Relaxed structures from a DFT study of the aqueous equilibrium [Zn(H2O)6]²⁺ + C3H10N2 ⇌ [Zn(C3H10N2)(H2O)4]²⁺ + 2 H2O; ligand, in any protonation state: 1,3-diaminopropane

They can include metastable forms and fragments. Learned potentials proposed many of the starting structures.

A dissolved species (3 C, 18 H, 2 N, 4 O and 1 Zn atoms, charge +2, singlet), relaxed in B3LYP-D4 in a continuum of water:
28
pbc="F F F"
Zn 0.541 -0.387 -0.524
N 0.621 1.23 0.82
C -0.687 1.824 1.191
C -1.661 0.796 1.761
C -2.217 -0.223 0.768
N -1.199 -1.206 0.323
H 1.094 0.906 1.669
H 1.228 1.958 0.435
H -0.534 2.629 1.929
H -1.113 2.287 0.288
H -2.517 1.349 2.179
H -1.192 0.269 2.611
H -2.596 0.294 -0.127
H -3.069 -0.751 1.227
H -0.912 -1.778 1.123
H -1.625 -1.858 -0.339
O 2.359 0.278 -1.588
O 0.629 -2.009 -1.991
O -0.555 0.686 -2.085
O 1.884 -1.637 0.697
H 2.319 1.206 -1.87
H 3.157 0.216 -1.039
H 1.495 -2.081 -2.422
H 0.444 -2.895 -1.641
H -0.692 1.633 -1.923
H -0.142 0.634 -2.961
H 2.468 -1.157 1.306
H 2.473 -2.214 0.184

A dissolved species (3 C, 16 H, 2 N, 3 O and 1 Zn atoms, charge +2, singlet), relaxed in B3LYP-D4 in a continuum of water:
25
pbc="F F F"
Zn 0.484 0.746 -0.431
N -1.182 -0.184 -1.158
C -1.452 -1.49 -0.493
C -1.383 -1.418 1.033
C 0.015 -1.306 1.644
N 0.622 0.045 1.482
H -1.129 -0.323 -2.17
H -1.98 0.442 -1.01
H -2.448 -1.849 -0.798
H -0.711 -2.21 -0.868
H -1.828 -2.348 1.419
H -2.023 -0.597 1.402
H -0.033 -1.551 2.717
H 0.692 -2.031 1.168
H 1.59 0.024 1.814
H 0.137 0.708 2.094
O 1.635 2.086 -1.486
O 1.848 -0.778 -1.21
O -0.662 2.511 0.216
H -0.959 3.096 -0.5
H 2.568 1.847 -1.617
H 2.055 -0.699 -2.156
H 1.629 3.003 -1.166
H 2.71 -0.818 -0.765
H -0.196 3.093 0.839

A dissolved species (3 C, 14 H, 2 N, 2 O and 1 Zn atoms, charge +2, singlet), relaxed in B3LYP-D4 in a continuum of water:
22
pbc="F F F"
Zn 0.326 0.748 0.814
N 1.313 -0.867 0.106
C 0.771 -1.339 -1.202
C -0.746 -1.533 -1.185
C -1.589 -0.258 -1.171
N -1.554 0.45 0.142
H 1.236 -1.62 0.797
H 2.316 -0.681 0.014
H 1.048 -0.592 -1.961
H 1.262 -2.287 -1.47
H -1.033 -2.185 -0.341
H -1.01 -2.084 -2.101
H -1.221 0.446 -1.933
H -2.633 -0.503 -1.417
H -2.062 -0.104 0.84
H -2.07 1.333 0.069
O 1.148 2.447 0.064
O 0.395 1.089 2.813
H 1.272 1.289 3.185
H 0.72 3.282 0.318
H 0.015 0.398 3.383
H 2.098 2.572 0.234

A dissolved species (3 C, 18 H, 2 N, 4 O and 1 Zn atoms, charge +2, singlet), relaxed in B3LYP-D4 in a continuum of water:
28
pbc="F F F"
Zn -0.773 0.714 1.028
N 2.043 -1.456 -0.059
C 1.395 -1.94 -1.319
C 0.08 -1.224 -1.601
C 0.187 0.302 -1.78
N -0.873 1.005 -1.011
H 2.72 -2.144 0.29
H 2.567 -0.588 -0.216
H 1.213 -3.015 -1.194
H 2.117 -1.807 -2.138
H -0.622 -1.451 -0.782
H -0.356 -1.68 -2.502
H 0.118 0.571 -2.844
H 1.151 0.689 -1.419
H -0.814 2.01 -1.198
H -1.794 0.717 -1.356
O 0.224 -0.786 1.746
O -1.746 2.178 2.14
O -2.72 -0.326 1.157
O 0.961 2.112 1.214
H 1.776 1.709 0.874
H -2.494 1.861 2.673
H -2.634 -1.278 0.985
H 0.662 -0.55 2.576
H 0.875 2.949 0.731
H -1.184 2.689 2.746
H 1.317 -1.243 0.728
H -3.395 -0.018 0.53

A dissolved species with 12 outer waters (3 C, 42 H, 2 N, 16 O and 1 Zn atoms, charge +2, singlet), relaxed in B3LYP-D4 in a continuum of water:
64
pbc="F F F"
Zn -0.826 0.319 -0.45
N -0.739 1.942 0.91
C -1.983 2.729 1.079
C -3.192 1.867 1.437
C -3.739 0.99 0.312
N -2.849 -0.148 -0.015
H -0.462 1.56 1.818
H 0.017 2.578 0.641
H -1.837 3.492 1.862
H -2.172 3.263 0.136
H -4.002 2.546 1.749
H -2.958 1.242 2.318
H -3.865 1.592 -0.601
H -4.736 0.615 0.595
H -2.857 -0.813 0.762
H -3.235 -0.659 -0.812
O 1.245 0.635 -1.176
O -0.864 -1.457 -1.801
O -1.441 1.607 -2.101
O 0.018 -0.999 1.062
H 1.234 1.418 -1.773
H 1.865 0.896 -0.448
H 0.052 -1.666 -2.107
H -1.157 -2.271 -1.322
H -0.704 2.181 -2.4
H -1.724 1.063 -2.872
H 0.635 -0.575 1.712
H 0.533 -1.753 0.686
O 1.339 -3.211 0.051
H 1.609 -2.82 -0.814
H 0.461 -3.617 -0.112
O 1.469 0.559 5.36
H 0.551 0.398 5.63
H 1.615 1.5 5.55
O 0.892 3.056 -2.437
H 1.396 3.436 -3.171
H 1.204 3.505 -1.611
O 1.636 3.868 0.044
H 2.181 3.121 0.387
H 2.122 4.677 0.263
O 2.966 -2.592 2.242
H 2.881 -3.268 2.931
H 2.379 -2.893 1.512
O -2.051 -2.5 2.03
H -1.864 -2.975 2.853
H -1.263 -1.927 1.865
O 1.935 -0.097 2.729
H 2.374 -0.982 2.705
H 1.769 0.13 3.674
O 1.81 -1.803 -2.244
H 2.317 -1.878 -3.086
H 1.833 -0.86 -1.958
O -1.407 -3.709 -0.34
H -1.964 -4.445 -0.634
H -1.762 -3.419 0.537
O 3.211 -2.145 -4.597
H 2.749 -1.8 -5.378
H 4.074 -1.702 -4.611
O 2.865 1.529 0.818
H 2.593 0.983 1.603
H 3.821 1.403 0.719
O -2.309 -0.335 -3.833
H -1.816 -0.904 -3.193
H -1.876 -0.477 -4.688

A dissolved species with 12 outer waters (3 C, 40 H, 2 N, 15 O and 1 Zn atoms, charge +2, singlet), relaxed in B3LYP-D4 in a continuum of water:
61
pbc="F F F"
Zn -0.265 -0.371 0.622
N -2.065 -1.214 -0.006
C -2.393 -2.478 0.698
C -2.398 -2.33 2.22
C -1.04 -2.112 2.891
N -0.463 -0.77 2.618
H -2.06 -1.373 -1.017
H -2.81 -0.531 0.161
H -3.38 -2.841 0.368
H -1.649 -3.231 0.396
H -2.821 -3.257 2.636
H -3.088 -1.519 2.511
H -1.15 -2.249 3.979
H -0.318 -2.863 2.536
H 0.434 -0.673 3.112
H -1.077 -0.054 3.018
O 1.539 0.649 0.259
O 0.776 -2.043 -0.18
O -1.156 1.574 0.394
H -1.379 1.66 -0.575
H 2.366 0.122 0.387
H 0.528 -2.191 -1.128
H 1.628 1.558 0.618
H 1.751 -1.918 -0.15
H -0.502 2.29 0.578
O 3.941 -2.132 2.818
H 3.634 -3.038 2.975
H 3.318 -1.557 3.325
O -1.475 4.303 -2.907
H -0.552 4.342 -2.56
H -1.995 4.851 -2.299
O 1.23 1.341 -2.418
H 1.409 1.019 -1.506
H 1.541 0.625 -3.026
O 1.897 -0.77 -4.018
H 1.274 -1.419 -3.611
H 2.782 -1.133 -3.861
O 0.978 3.273 0.716
H 1.109 3.976 1.369
H 1.09 3.688 -0.175
O 1.115 4.018 -1.931
H 1.842 4.564 -2.268
H 1.291 3.1 -2.252
O -0.004 -2.325 -2.767
H -0.156 -3.229 -3.081
H -0.838 -1.823 -2.969
O 2.177 -0.404 4.051
H 2.106 -0.492 5.015
H 2.475 0.509 3.909
O -2.165 -0.797 -3.37
H -3.062 -1.06 -3.115
H -2.035 0.11 -2.997
O 3.386 -1.28 0.323
H 3.659 -1.634 1.212
H 4.173 -1.3 -0.24
O -3.281 1.414 2.18
H -2.552 1.528 1.529
H -3.711 2.28 2.222
O -1.472 1.603 -2.267
H -1.642 2.529 -2.56
H -0.495 1.486 -2.396
